Relaxed structures: Pnma TiSi(001) on I41/a BaMoO4(112)

5 cells of TiSi(001) on 2 of BaMoO4(112), with [1-10] along [11-1]; the film is strained by +4.4% and −4.4% in the plane and +0.2% along its normal. The learned potential PET-MAD placed the film on the substrate, for up to three pairs of terminations. DFT then relaxed up to 6 Å on each side of the interface, with the rest of the substrate held and the rest of the film rigid, and the same atoms of each slab alone.

The interface (24 Ba, 24 Mo, 96 O, 50 Si and 50 Ti atoms), relaxed in r2SCAN+rVV10:
244
Lattice="7.4475 0 0 0 15.8058 0 0 0 46.08" pbc="T T F"
O 0.927 6.342 6.724
O 0.927 14.245 6.724
O 4.93 6.531 7.477
O 4.93 14.434 7.477
O 2.854 0.6 7.725
O 2.854 8.503 7.725
O 5.518 1.476 8.065
O 5.518 9.379 8.065
Mo 4.418 0.076 8.321
Mo 0.703 5.841 8.336
Mo 4.418 7.979 8.321
Mo 0.703 13.744 8.336
Ba 4.528 4.042 8.398
O 7.12 4.361 8.355
Ba 4.528 11.945 8.398
O 7.12 12.264 8.355
Ba 0.673 1.795 8.469
Ba 0.673 9.698 8.469
O 2.287 5.344 9.009
O 2.287 13.247 9.009
O 0.069 7.24 9.268
O 0.069 15.143 9.268
O 2.899 2.488 10
O 2.899 10.391 10
O 4.336 7.571 10.06
O 4.336 15.474 10.06
O 7.102 2.512 10.832
O 7.102 10.415 10.832
O 4.956 4.411 11.026
O 4.956 12.314 11.026
O 0.151 5.314 11.559
O 0.151 13.217 11.559
Mo 2.801 1.998 11.7
Mo 6.517 3.929 11.722
Ba 2.791 5.955 11.67
Ba 6.5 7.86 11.716
Mo 2.801 9.901 11.7
Mo 6.517 11.832 11.722
Ba 2.791 13.858 11.67
Ba 6.5 15.763 11.716
O 1.723 0.594 11.806
O 1.723 8.497 11.806
O 4.373 1.547 12.386
O 4.373 9.45 12.386
O 2.171 3.383 12.609
O 2.171 11.286 12.609
O 4.976 6.356 13.349
O 4.976 14.259 13.349
O 6.414 3.522 13.439
O 6.414 11.425 13.439
O 1.772 6.495 14.178
O 1.772 14.398 14.178
O 7.017 0.429 14.402
O 7.017 8.332 14.402
O 2.227 1.408 14.905
O 2.227 9.311 14.905
Mo 1.158 0 15.069
Ba 4.882 1.976 15.069
Ba 1.158 3.951 15.069
Mo 4.882 5.927 15.069
Mo 1.158 7.903 15.069
Ba 4.882 9.879 15.069
Ba 1.158 11.854 15.069
Mo 4.882 13.83 15.069
O 3.813 4.52 15.232
O 3.813 12.422 15.232
O 6.47 5.498 15.735
O 6.47 13.401 15.735
O 4.268 7.335 15.959
O 4.268 15.238 15.959
O 7.073 2.405 16.698
O 7.073 10.308 16.698
O 1.063 7.474 16.788
O 1.063 15.377 16.788
O 3.868 2.544 17.528
O 3.868 10.447 17.528
O 1.666 4.38 17.751
O 1.666 12.283 17.751
O 4.323 5.359 18.255
O 4.323 13.262 18.255
Ba 3.254 0 18.418
Mo 6.978 1.976 18.418
Mo 3.254 3.951 18.418
Ba 6.978 5.927 18.418
Ba 3.254 7.903 18.418
Mo 6.978 9.879 18.418
Mo 3.254 11.854 18.418
Ba 6.978 13.83 18.418
O 5.909 0.568 18.581
O 5.909 8.471 18.581
O 1.119 1.547 19.084
O 1.119 9.45 19.084
O 6.364 3.383 19.308
O 6.364 11.286 19.308
O 1.722 6.356 20.048
O 1.722 14.259 20.048
O 3.16 3.522 20.138
O 3.16 11.425 20.138
O 5.965 6.495 20.877
O 5.965 14.398 20.877
O 3.77 8.354 21.139
O 3.793 0.549 21.153
O 6.475 1.427 21.485
Mo 5.402 0.041 21.72
Ba 5.362 3.96 21.733
O 6.406 9.281 21.725
Ba 5.326 11.817 21.749
Ba 1.61 2.062 21.802
O 0.508 4.543 21.782
Mo 1.613 5.92 21.763
Mo 5.335 7.868 21.817
Ba 1.638 9.88 21.82
Mo 1.622 13.873 21.774
O 0.556 12.464 21.97
O 3.165 5.403 22.447
O 3.227 13.43 22.375
O 1.021 7.351 22.634
O 1.081 15.316 22.659
O 5.339 15.47 23.434
O 5.174 7.391 23.512
O 3.815 10.378 23.69
O 0.176 2.635 23.916
O 0.577 10.493 24.235
O 5.637 4.318 24.291
O 5.911 12.543 24.262
O 0.992 5.246 24.634
O 1.156 13.375 24.773
Mo 0.021 12.032 24.922
O 2.858 2.856 24.978
Mo 7.243 3.995 25.008
Ba 3.718 13.928 24.983
Ba 7.372 7.842 25.07
Ba 7.438 0.255 25.172
Ba 3.652 5.561 25.326
Mo 3.646 9.942 25.403
O 2.502 8.616 25.584
O 5.16 1.109 25.805
Mo 3.502 1.599 26.054
O 5.161 9.348 26.239
O 2.36 15.798 26.231
O 6.419 5.623 26.408
O 3.48 11.524 26.365
O 0.046 2.95 26.52
O 7.153 11.791 26.666
Ti 6.781 5.968 28.133
Ti 0.838 2.961 28.242
Ti 5.417 9.197 28.236
Si 6.294 11.616 28.199
Ti 3.872 12.256 28.208
Ti 2.476 15.678 28.172
Si 3.283 2.304 28.332
Si 1.744 5.323 28.329
Si 0.261 8.416 28.333
Si 4.744 14.666 28.253
Si 1.689 13.18 29.146
Si 0.218 0.535 29.192
Si 4.681 6.888 29.236
Si 6.09 3.673 29.298
Si 3.194 9.975 29.276
Ti 5.21 1.152 29.474
Ti 2.225 7.518 29.512
Ti 0.747 10.642 29.52
Ti 6.686 13.811 29.511
Ti 3.701 4.468 29.558
Ti 2.386 1.652 30.702
Ti 0.871 4.808 30.747
Ti 6.85 7.983 30.745
Ti 5.348 11.125 30.736
Si 2.945 11.857 30.745
Ti 3.89 14.283 30.702
Si 1.486 15.001 30.723
Si 7.413 2.353 30.776
Si 5.93 5.543 30.792
Si 4.46 8.688 30.802
Ti 6.867 0.071 31.897
Si 4.451 0.774 31.852
Ti 5.364 3.254 31.932
Si 2.948 3.933 31.871
Ti 3.869 6.41 31.925
Si 1.466 7.101 31.869
Ti 2.389 9.575 31.913
Si 7.427 10.266 31.875
Ti 0.898 12.735 31.9
Si 5.936 13.417 31.869
Ti 0.754 2.787 33.194
Ti 6.717 5.95 33.209
Ti 5.232 9.114 33.204
Ti 3.733 12.265 33.181
Ti 2.241 15.429 33.178
Si 3.159 2.084 33.312
Si 1.67 5.245 33.312
Si 0.18 8.406 33.312
Si 6.138 11.567 33.312
Si 4.649 14.729 33.312
Si 0.181 0.504 34.342
Si 6.139 3.665 34.342
Si 4.649 6.826 34.342
Si 3.16 9.987 34.342
Si 1.67 13.148 34.342
Ti 5.229 1.213 34.446
Ti 3.74 4.374 34.446
Ti 2.25 7.535 34.446
Ti 0.761 10.697 34.446
Ti 6.719 13.858 34.446
Ti 2.37 1.647 35.712
Ti 0.881 4.808 35.712
Ti 6.839 7.969 35.712
Ti 5.349 11.13 35.712
Ti 3.86 14.292 35.712
Si 7.423 2.355 35.783
Si 5.933 5.516 35.783
Si 4.444 8.677 35.783
Si 2.954 11.838 35.783
Si 1.465 15 35.783
Si 4.433 0.768 36.847
Si 2.944 3.929 36.847
Si 1.454 7.091 36.847
Si 7.412 10.252 36.847
Si 5.923 13.413 36.847
Ti 6.841 0.067 36.914
Ti 5.352 3.228 36.914
Ti 3.862 6.389 36.914
Ti 2.373 9.55 36.914
Ti 0.883 12.711 36.914
Ti 0.747 2.754 38.151
Ti 6.705 5.915 38.151
Ti 5.215 9.076 38.151
Ti 3.726 12.237 38.151
Ti 2.236 15.398 38.151
Si 3.168 2.087 38.41
Si 1.679 5.248 38.41
Si 0.189 8.409 38.41
Si 6.147 11.57 38.41
Si 4.658 14.731 38.41
Ti 5.439 1.32 39.23
Ti 3.95 4.482 39.23
Ti 2.46 7.643 39.23
Ti 0.971 10.804 39.23
Ti 6.929 13.965 39.23
Si 0.289 0.535 39.347
Si 6.247 3.696 39.347
Si 4.758 6.857 39.347
Si 3.268 10.018 39.347
Si 1.779 13.179 39.347

The strained slab of Pnma TiSi(001) alone (50 Si and 50 Ti atoms), relaxed in r2SCAN+rVV10:
100
Lattice="7.4475 0 0 0 15.8058 0 0 0 25.6" pbc="T T F"
Si 3.282 2.157 7.23
Si 1.792 5.318 7.23
Si 0.303 8.479 7.23
Si 6.261 11.64 7.23
Si 4.771 14.802 7.23
Ti 0.987 2.946 7.368
Ti 6.945 6.107 7.368
Ti 5.456 9.268 7.368
Ti 3.966 12.429 7.368
Ti 2.477 15.59 7.368
Si 0.216 0.557 8.171
Si 6.174 3.718 8.171
Si 4.684 6.879 8.171
Si 3.195 10.041 8.171
Si 1.705 13.202 8.171
Ti 5.207 1.207 8.474
Ti 3.718 4.369 8.474
Ti 2.228 7.53 8.474
Ti 0.739 10.691 8.474
Ti 6.697 13.852 8.474
Ti 2.371 1.675 9.693
Ti 0.881 4.836 9.693
Ti 6.839 7.997 9.693
Ti 5.35 11.158 9.693
Ti 3.86 14.32 9.693
Si 7.41 2.383 9.759
Si 5.92 5.544 9.759
Si 4.431 8.705 9.759
Si 2.942 11.866 9.759
Si 1.452 15.027 9.759
Si 4.439 0.802 10.842
Si 2.949 3.964 10.842
Si 1.46 7.125 10.842
Si 7.418 10.286 10.842
Si 5.928 13.447 10.842
Ti 6.844 0.106 10.887
Ti 5.354 3.268 10.887
Ti 3.865 6.429 10.887
Ti 2.375 9.59 10.887
Ti 0.886 12.751 10.887
Ti 0.75 2.816 12.174
Ti 6.708 5.977 12.174
Ti 5.219 9.139 12.174
Ti 3.729 12.3 12.174
Ti 2.24 15.461 12.174
Si 3.15 2.11 12.285
Si 1.66 5.271 12.285
Si 0.171 8.433 12.285
Si 6.129 11.594 12.285
Si 4.639 14.755 12.285
Si 0.171 0.53 13.315
Si 6.129 3.691 13.315
Si 4.64 6.852 13.315
Si 3.15 10.014 13.315
Si 1.661 13.175 13.315
Ti 5.22 1.24 13.419
Ti 3.73 4.401 13.419
Ti 2.241 7.562 13.419
Ti 0.751 10.723 13.419
Ti 6.709 13.884 13.419
Ti 2.361 1.673 14.685
Ti 0.871 4.835 14.685
Ti 6.829 7.996 14.685
Ti 5.34 11.157 14.685
Ti 3.85 14.318 14.685
Si 7.413 2.381 14.755
Si 5.924 5.543 14.755
Si 4.434 8.704 14.755
Si 2.945 11.865 14.755
Si 1.455 15.026 14.755
Si 4.424 0.795 15.819
Si 2.934 3.956 15.819
Si 1.445 7.117 15.819
Si 7.403 10.278 15.819
Si 5.913 13.439 15.819
Ti 6.832 0.093 15.887
Ti 5.342 3.255 15.887
Ti 3.853 6.416 15.887
Ti 2.363 9.577 15.887
Ti 0.874 12.738 15.887
Ti 0.737 2.78 17.124
Ti 6.695 5.941 17.124
Ti 5.206 9.103 17.124
Ti 3.716 12.264 17.124
Ti 2.227 15.425 17.124
Si 3.158 2.113 17.383
Si 1.669 5.274 17.383
Si 0.179 8.435 17.383
Si 6.137 11.597 17.383
Si 4.648 14.758 17.383
Ti 5.429 1.347 18.203
Ti 3.94 4.508 18.203
Ti 2.45 7.669 18.203
Ti 0.961 10.83 18.203
Ti 6.919 13.992 18.203
Si 0.28 0.561 18.32
Si 6.238 3.722 18.32
Si 4.748 6.883 18.32
Si 3.259 10.045 18.32
Si 1.769 13.206 18.32
